Relaxed structures: Pm-3m KZnF3(100) on Pnma SrHfO3(010)

2 cells of KZnF3(100) on 1 of SrHfO3(010), with [01-1] along [001]; the film is strained by +1.3% and +1.0% in the plane and −0.6% along its normal. The learned potential PET-MAD placed the film on the substrate, for up to three pairs of terminations. DFT then relaxed up to 6 Å on each side of the interface, with the rest of the substrate held and the rest of the film rigid, and the same atoms of each slab alone.

The interface (30 F, 10 Hf, 10 K, 30 O, 10 Sr and 10 Zn atoms), relaxed in r2SCAN+rVV10:
100
Lattice="5.7614 0 0 0 5.779 0 0 0 51.84" pbc="T T F"
O 4.234 1.351 6.735
O 4.414 4.239 6.728
Hf 5.706 0.008 6.984
Hf 2.937 2.899 6.984
O 1.383 1.493 7.165
O 1.503 4.384 7.166
Sr 2.836 0.076 8.797
Sr 0.044 2.965 8.794
O 3.25 2.837 8.923
O 5.396 5.722 8.922
O 1.238 1.646 10.664
O 1.643 4.537 10.667
Hf 2.87 2.878 10.969
Hf 0.008 5.767 10.97
O 4.139 1.263 11.247
O 4.503 4.152 11.247
O 0.393 0.079 12.993
Sr 5.731 2.748 12.993
O 2.488 2.969 12.993
Sr 2.91 5.638 12.993
O 4.139 1.263 14.738
O 4.503 4.152 14.738
Hf 0 0 15.029
Hf 2.881 2.889 15.029
O 1.258 1.627 15.32
O 1.622 4.516 15.32
Sr 2.851 0.141 17.066
O 3.273 2.81 17.066
Sr 0.03 3.031 17.066
O 5.369 5.7 17.066
O 1.258 1.627 18.811
O 1.622 4.516 18.811
Hf 0 0 19.102
Hf 2.881 2.889 19.102
O 4.139 1.263 19.394
O 4.503 4.152 19.394
O 0.396 0.09 21.138
Sr 5.737 2.739 21.13
O 2.485 2.979 21.138
Sr 2.907 5.628 21.131
O 4.097 1.223 22.899
O 4.545 4.113 22.897
Hf 0.003 0.009 23.181
Hf 2.878 2.898 23.181
O 1.213 1.674 23.458
O 1.667 4.564 23.457
Sr 2.883 0.178 25.182
O 3.251 2.787 25.195
Sr 5.761 3.07 25.183
O 5.392 5.67 25.195
F 1.229 1.631 26.949
F 1.656 4.52 26.952
Zn 2.94 2.879 27.083
Zn 5.704 5.767 27.083
F 4.057 1.161 27.369
F 4.588 4.05 27.373
F 2.736 2.853 29.098
F 0.147 5.749 29.099
K 0.025 2.75 29.216
K 2.859 5.645 29.216
F 4.319 1.354 31.087
Zn 2.877 2.799 31.098
F 4.327 4.243 31.085
Zn 0.008 5.689 31.098
F 1.452 1.35 31.162
F 1.432 4.24 31.16
K 0.002 2.802 33.102
F 2.883 2.802 33.102
F 0.002 5.692 33.102
K 2.883 5.692 33.102
F 1.443 1.358 35.108
F 4.323 1.358 35.108
Zn 2.883 2.802 35.108
F 1.443 4.247 35.108
F 4.323 4.247 35.108
Zn 0.002 5.692 35.108
K 0.002 2.802 37.113
F 2.883 2.802 37.113
F 0.002 5.692 37.113
K 2.883 5.692 37.113
F 1.443 1.358 39.118
F 4.323 1.358 39.118
Zn 2.883 2.802 39.118
F 1.443 4.247 39.118
F 4.323 4.247 39.118
Zn 0.002 5.692 39.118
K 0.001 2.801 41.078
F 2.883 2.803 41.12
F 0.002 5.692 41.12
K 2.881 5.69 41.078
F 1.442 1.356 43.083
F 4.322 1.36 43.083
Zn 2.881 2.802 43.136
F 1.442 4.25 43.083
F 4.323 4.246 43.083
Zn 0 5.692 43.136
K 0.003 2.805 44.924
K 2.883 5.694 44.924
F 2.88 2.804 45.11
F 5.76 5.693 45.11

The strained slab of Pm-3m KZnF3(100) alone (30 F, 10 K and 10 Zn atoms), relaxed in r2SCAN+rVV10:
50
Lattice="5.7614 0 0 0 5.779 0 0 0 32" pbc="T T F"
F 1.443 1.357 6.979
F 4.324 1.357 6.979
F 1.443 4.246 6.979
F 4.324 4.246 6.979
Zn 2.884 2.801 7.055
Zn 0.003 5.691 7.055
K 0.004 2.801 8.954
F 2.884 2.8 9.02
F 0.003 5.69 9.02
K 2.884 5.691 8.954
F 1.444 1.355 11.006
F 4.325 1.355 11.006
Zn 2.884 2.8 11.021
F 1.444 4.245 11.006
F 4.325 4.244 11.006
Zn 0.004 5.689 11.021
K 0.004 2.799 13.011
F 2.885 2.799 13.011
F 0.004 5.689 13.011
K 2.885 5.689 13.011
F 1.445 1.355 15.017
F 4.325 1.355 15.017
Zn 2.885 2.799 15.017
F 1.445 4.244 15.017
F 4.325 4.244 15.017
Zn 0.004 5.689 15.017
K 0.004 2.799 17.022
F 2.885 2.799 17.022
F 0.004 5.689 17.022
K 2.885 5.689 17.022
F 1.445 1.355 19.027
F 4.325 1.355 19.027
Zn 2.885 2.799 19.027
F 1.445 4.244 19.027
F 4.325 4.244 19.027
Zn 0.004 5.689 19.027
K 0.003 2.797 20.988
F 2.885 2.8 21.029
F 0.004 5.689 21.029
K 2.883 5.687 20.988
F 1.444 1.353 22.992
F 4.324 1.357 22.992
Zn 2.883 2.799 23.045
F 1.444 4.247 22.992
F 4.325 4.243 22.992
Zn 0.002 5.689 23.045
K 0.005 2.802 24.833
K 2.885 5.691 24.833
F 2.882 2.801 25.019
F 0.001 5.69 25.019

The interface (30 F, 10 Hf, 10 K, 30 O, 10 Sr and 10 Zn atoms), relaxed in r2SCAN+rVV10:
100
Lattice="5.7614 0 0 0 5.779 0 0 0 51.84" pbc="T T F"
O 3.241 2.734 6.665
O 5.402 5.622 6.664
Sr 2.999 0.218 6.804
Sr 5.648 3.11 6.808
O 1.177 1.712 8.426
O 1.706 4.602 8.427
Hf 0.015 0.022 8.66
Hf 2.866 2.91 8.66
O 4.068 1.192 8.948
O 4.577 4.08 8.948
O 0.386 0.096 10.743
O 2.497 2.986 10.743
Sr 5.743 2.741 10.76
Sr 2.902 5.629 10.759
O 4.139 1.263 12.483
O 4.503 4.152 12.483
Hf 0 0 12.774
Hf 2.881 2.889 12.774
O 1.258 1.627 13.066
O 1.622 4.516 13.066
Sr 2.851 0.141 14.811
O 3.273 2.81 14.811
Sr 0.03 3.031 14.811
O 5.369 5.7 14.811
O 1.258 1.627 16.556
O 1.622 4.516 16.556
Hf 0 0 16.848
Hf 2.881 2.889 16.848
O 4.139 1.263 17.139
O 4.503 4.152 17.139
O 0.393 0.079 18.884
Sr 5.731 2.748 18.884
O 2.488 2.969 18.884
Sr 2.91 5.638 18.884
O 4.128 1.253 20.629
O 4.514 4.142 20.631
Hf 2.874 2.883 20.912
Hf 0.005 5.773 20.912
O 1.238 1.648 21.211
O 1.642 4.537 21.212
Sr 2.847 0.103 23.027
O 3.25 2.831 22.956
Sr 0.032 2.994 23.026
O 5.392 5.725 22.956
O 1.361 1.528 24.742
O 1.519 4.417 24.741
Hf 5.724 0.017 24.94
Hf 2.916 2.906 24.939
O 4.222 1.352 25.188
O 4.419 4.241 25.182
F 0.186 0.003 27.108
F 2.693 2.898 27.108
K 5.743 2.869 27.128
K 2.898 5.759 27.129
F 4.319 1.435 29.056
Zn 2.87 2.881 29.114
F 4.322 4.325 29.058
Zn 0.01 5.77 29.114
F 1.442 1.435 29.177
F 1.439 4.325 29.181
F 2.921 2.88 31.111
K 5.759 2.882 31.115
K 2.884 5.771 31.114
F 5.72 5.772 31.112
F 1.44 1.436 33.107
F 4.32 1.436 33.107
Zn 2.88 2.881 33.107
F 1.44 4.325 33.107
F 4.32 4.325 33.107
Zn 5.761 5.77 33.107
F 2.88 2.881 35.112
K 5.761 2.881 35.112
K 2.88 5.77 35.112
F 5.761 5.77 35.112
F 1.44 1.436 37.117
F 4.32 1.436 37.117
Zn 2.88 2.881 37.117
F 1.44 4.325 37.117
F 4.32 4.325 37.117
Zn 5.761 5.77 37.117
F 2.88 2.881 39.123
K 5.761 2.881 39.123
K 2.88 5.77 39.123
F 5.761 5.77 39.123
F 1.44 1.436 41.12
F 4.319 1.437 41.12
Zn 2.878 2.88 41.118
F 1.438 4.326 41.12
F 4.32 4.325 41.12
Zn 5.759 5.77 41.118
F 2.878 2.88 43.117
F 5.759 5.77 43.117
K 5.759 2.882 43.188
K 2.878 5.771 43.188
Zn 2.877 2.884 45.091
Zn 5.757 5.773 45.091
F 1.438 1.44 45.153
F 4.315 1.439 45.153
F 1.434 4.328 45.153
F 4.319 4.329 45.153

The strained slab of Pm-3m KZnF3(100) alone (30 F, 10 K and 10 Zn atoms), relaxed in r2SCAN+rVV10:
50
Lattice="5.7614 0 0 0 5.779 0 0 0 32" pbc="T T F"
F 2.876 2.88 6.982
F 5.757 5.77 6.982
K 5.759 2.88 7.167
K 2.878 5.77 7.167
F 1.439 1.433 9.006
F 4.318 1.435 9.005
Zn 2.877 2.878 8.956
F 1.437 4.325 9.005
F 4.32 4.323 9.006
Zn 5.758 5.768 8.956
F 2.878 2.878 10.972
K 5.76 2.879 11.011
K 2.879 5.769 11.011
F 5.759 5.768 10.972
F 1.439 1.434 12.972
F 4.319 1.434 12.972
Zn 2.879 2.879 12.972
F 1.439 4.323 12.972
F 4.319 4.323 12.972
Zn 5.76 5.768 12.972
F 2.879 2.879 14.977
K 5.76 2.879 14.977
K 2.879 5.768 14.977
F 5.76 5.768 14.977
F 1.439 1.434 16.983
F 4.319 1.434 16.983
Zn 2.879 2.879 16.983
F 1.439 4.323 16.983
F 4.319 4.323 16.983
Zn 5.76 5.768 16.983
F 2.879 2.879 18.988
K 5.76 2.879 18.988
K 2.879 5.768 18.988
F 5.76 5.768 18.988
F 1.439 1.434 20.985
F 4.318 1.435 20.985
Zn 2.877 2.878 20.983
F 1.438 4.325 20.985
F 4.319 4.324 20.985
Zn 5.758 5.768 20.983
F 2.877 2.879 22.982
F 5.758 5.768 22.982
K 5.758 2.88 23.053
K 2.877 5.77 23.053
F 1.437 1.438 25.018
F 4.314 1.437 25.018
Zn 2.876 2.882 24.956
F 1.433 4.326 25.018
F 4.318 4.327 25.018
Zn 5.756 5.771 24.956

The interface (30 F, 10 Hf, 10 K, 30 O, 10 Sr and 10 Zn atoms), relaxed in r2SCAN+rVV10:
100
Lattice="5.7614 0 0 0 5.779 0 0 0 51.84" pbc="T T F"
O 3.241 2.734 6.586
O 5.402 5.622 6.585
Sr 2.999 0.218 6.726
Sr 5.648 3.11 6.729
O 1.177 1.712 8.348
O 1.706 4.602 8.348
Hf 0.015 0.022 8.581
Hf 2.866 2.91 8.581
O 4.068 1.192 8.869
O 4.577 4.08 8.869
O 0.386 0.096 10.664
Sr 5.743 2.741 10.681
O 2.497 2.986 10.664
Sr 2.902 5.629 10.68
O 4.139 1.263 12.404
O 4.503 4.152 12.404
Hf 0 0 12.696
Hf 2.881 2.889 12.696
O 1.258 1.627 12.987
O 1.622 4.516 12.987
Sr 2.851 0.141 14.732
O 3.273 2.81 14.732
Sr 0.03 3.031 14.732
O 5.369 5.7 14.732
O 1.258 1.627 16.477
O 1.622 4.516 16.477
Hf 0 0 16.769
Hf 2.881 2.889 16.769
O 4.139 1.263 17.06
O 4.503 4.152 17.06
O 0.393 0.079 18.805
Sr 5.731 2.748 18.805
O 2.488 2.969 18.805
Sr 2.91 5.638 18.805
O 4.127 1.247 20.612
O 4.536 4.127 20.551
Hf 2.869 2.891 20.835
Hf 0.022 5.758 20.834
O 1.689 4.581 21.038
O 1.234 1.659 21.175
Sr 2.89 0.044 22.938
O 3.182 3.003 22.878
O 5.455 5.609 22.879
Sr 5.755 2.96 22.969
O 1.469 4.364 24.543
O 4.349 1.47 24.713
Hf 5.743 0.01 24.867
Hf 2.916 2.927 24.869
O 1.463 1.458 25.038
O 4.349 4.341 25.273
F 2.866 2.898 27.079
F 0.076 5.771 27.074
Zn 1.481 1.435 27.2
Zn 4.363 4.323 27.252
F 2.913 0.018 27.43
F 0.042 2.858 27.434
F 1.478 1.436 29.224
K 4.357 1.437 29.233
K 1.48 4.33 29.228
F 4.359 4.33 29.22
Zn 1.478 1.438 31.217
F 0.034 2.883 31.231
F 2.919 2.886 31.213
Zn 4.359 4.328 31.225
F 0.038 5.769 31.215
F 2.922 5.772 31.232
F 1.478 1.439 33.217
K 4.359 1.439 33.217
K 1.478 4.328 33.217
F 4.359 4.328 33.217
Zn 1.478 1.439 35.222
F 0.038 2.884 35.222
F 2.919 2.884 35.222
Zn 4.359 4.328 35.222
F 0.038 5.773 35.222
F 2.919 5.773 35.222
F 1.478 1.439 37.227
K 4.359 1.439 37.227
K 1.478 4.328 37.227
F 4.359 4.328 37.227
Zn 1.478 1.439 39.233
F 0.038 2.884 39.233
F 2.919 2.884 39.233
Zn 4.359 4.328 39.233
F 0.038 5.773 39.233
F 2.919 5.773 39.233
F 1.478 1.439 41.235
K 4.357 1.437 41.193
K 1.477 4.327 41.193
F 4.359 4.329 41.235
F 0.037 2.886 43.198
F 2.918 2.882 43.197
F 0.037 5.772 43.197
F 2.917 5.776 43.198
Zn 1.476 1.439 43.25
Zn 4.356 4.328 43.25
K 4.359 1.442 45.038
K 1.479 4.331 45.038
F 1.475 1.44 45.224
F 4.356 4.33 45.224
